Relaxed structures: Cr(110) on TiN(001) (rock salt structure)

The metal film is strained to fit the substrate, and the learned potential PET-MAD placed it. DFT then relaxed the substrate's upper half and the film's two nearest planes, with the rest of the film rigid.

The substrate's slab alone (44 N and 44 Ti atoms), relaxed in r2SCAN+rVV10:
88
Lattice="2.9876 8.9629 0 -8.9629 5.9753 0 0 0 25.578" pbc="T T F"
N 0 0 5.5
N -2.988 2.987 5.5
N 0 2.987 5.5
N -5.976 5.975 5.5
N -2.988 5.975 5.5
N 0 5.975 5.5
N -5.976 8.963 5.5
N -2.988 8.963 5.5
N 0 8.963 5.5
N -5.976 11.95 5.5
N -2.988 11.95 5.5
Ti -1.494 1.493 5.66
Ti -4.482 4.481 5.66
Ti -1.494 4.481 5.66
Ti 1.494 4.481 5.66
Ti -7.469 7.469 5.66
Ti -4.482 7.469 5.66
Ti -1.494 7.469 5.66
Ti 1.494 7.469 5.66
Ti -4.482 10.456 5.66
Ti -1.494 10.456 5.66
Ti -4.482 13.444 5.66
Ti 0 0 7.657
N -1.494 1.494 7.657
Ti -2.988 2.988 7.657
Ti 0 2.988 7.657
N -4.481 4.481 7.657
N -1.494 4.481 7.657
N 1.494 4.481 7.657
Ti -5.975 5.975 7.657
Ti -2.988 5.975 7.657
Ti 0 5.975 7.657
N -7.469 7.469 7.657
N -4.481 7.469 7.657
N -1.494 7.469 7.657
N 1.494 7.469 7.657
Ti -5.975 8.963 7.657
Ti -2.988 8.963 7.657
Ti 0 8.963 7.657
N -4.481 10.457 7.657
N -1.494 10.457 7.657
Ti -5.975 11.95 7.657
Ti -2.988 11.95 7.657
N -4.481 13.444 7.657
N 0 0 9.788
Ti -1.493 1.494 9.752
N -2.987 2.988 9.788
N 0 2.988 9.788
Ti -4.481 4.481 9.752
Ti -1.493 4.481 9.752
Ti 1.494 4.481 9.752
N -5.975 5.975 9.788
N -2.987 5.975 9.788
N 0 5.975 9.788
Ti -7.469 7.469 9.752
Ti -4.481 7.469 9.752
Ti -1.493 7.469 9.752
Ti 1.494 7.469 9.752
N -5.975 8.963 9.788
N -2.987 8.963 9.788
N 0 8.963 9.788
Ti -4.481 10.457 9.752
Ti -1.493 10.457 9.752
N -5.975 11.951 9.788
N -2.987 11.951 9.788
Ti -4.481 13.444 9.752
Ti 0.001 0 11.773
Ti -2.987 2.988 11.773
Ti 0.001 2.988 11.773
Ti -5.975 5.976 11.773
Ti -2.987 5.976 11.773
Ti 0.001 5.975 11.773
Ti -5.975 8.963 11.773
Ti -2.987 8.963 11.773
Ti 0.001 8.963 11.773
Ti -5.975 11.951 11.773
Ti -2.987 11.951 11.773
N -1.493 1.494 11.929
N -4.481 4.482 11.929
N -1.493 4.482 11.929
N 1.494 4.482 11.929
N -7.468 7.469 11.929
N -4.481 7.469 11.929
N -1.493 7.469 11.929
N 1.494 7.469 11.929
N -4.481 10.457 11.929
N -1.493 10.457 11.929
N -4.481 13.444 11.929

The strained film alone (64 Cr atoms), relaxed in r2SCAN+rVV10:
64
Lattice="2.9876 8.9629 0 -8.9629 5.9753 0 0 0 25.578" pbc="T T F"
Cr -0.279 0.73 14.071
Cr -2.519 2.224 14.071
Cr -4.76 3.718 14.071
Cr -0.652 3.718 14.071
Cr -7.001 5.212 14.071
Cr -2.893 5.212 14.071
Cr 1.215 5.212 14.071
Cr -5.134 6.706 14.071
Cr -1.026 6.706 14.071
Cr -7.374 8.2 14.071
Cr -3.266 8.2 14.071
Cr 0.842 8.2 14.071
Cr -5.507 9.693 14.071
Cr -1.399 9.693 14.071
Cr -3.64 11.187 14.071
Cr -5.88 12.681 14.071
Cr -0.466 2.224 16.17
Cr -2.706 3.718 16.17
Cr -4.947 5.212 16.17
Cr -0.839 5.212 16.17
Cr -7.188 6.706 16.17
Cr -3.08 6.706 16.17
Cr 1.028 6.706 16.17
Cr -5.321 8.2 16.17
Cr -1.213 8.2 16.17
Cr -7.561 9.693 16.17
Cr -3.453 9.693 16.17
Cr 0.655 9.693 16.17
Cr -5.694 11.187 16.17
Cr -1.586 11.187 16.17
Cr -3.827 12.681 16.17
Cr -6.067 14.175 16.17
Cr -0.279 0.731 18.271
Cr -2.52 2.224 18.271
Cr -4.76 3.718 18.271
Cr -0.652 3.718 18.271
Cr -7.001 5.212 18.271
Cr -2.893 5.212 18.271
Cr 1.215 5.212 18.271
Cr -5.134 6.706 18.271
Cr -1.026 6.706 18.271
Cr -7.375 8.2 18.271
Cr -3.267 8.2 18.271
Cr 0.841 8.2 18.271
Cr -5.507 9.693 18.271
Cr -1.399 9.693 18.271
Cr -3.64 11.187 18.271
Cr -5.881 12.681 18.271
Cr -0.466 2.224 20.353
Cr -2.706 3.718 20.353
Cr -4.947 5.212 20.353
Cr -0.839 5.212 20.353
Cr -7.188 6.706 20.353
Cr -3.08 6.706 20.353
Cr 1.028 6.706 20.353
Cr -5.321 8.2 20.353
Cr -1.213 8.2 20.353
Cr -7.561 9.693 20.353
Cr -3.453 9.693 20.353
Cr 0.655 9.693 20.353
Cr -5.694 11.187 20.353
Cr -1.586 11.187 20.353
Cr -3.827 12.681 20.353
Cr -6.067 14.175 20.353
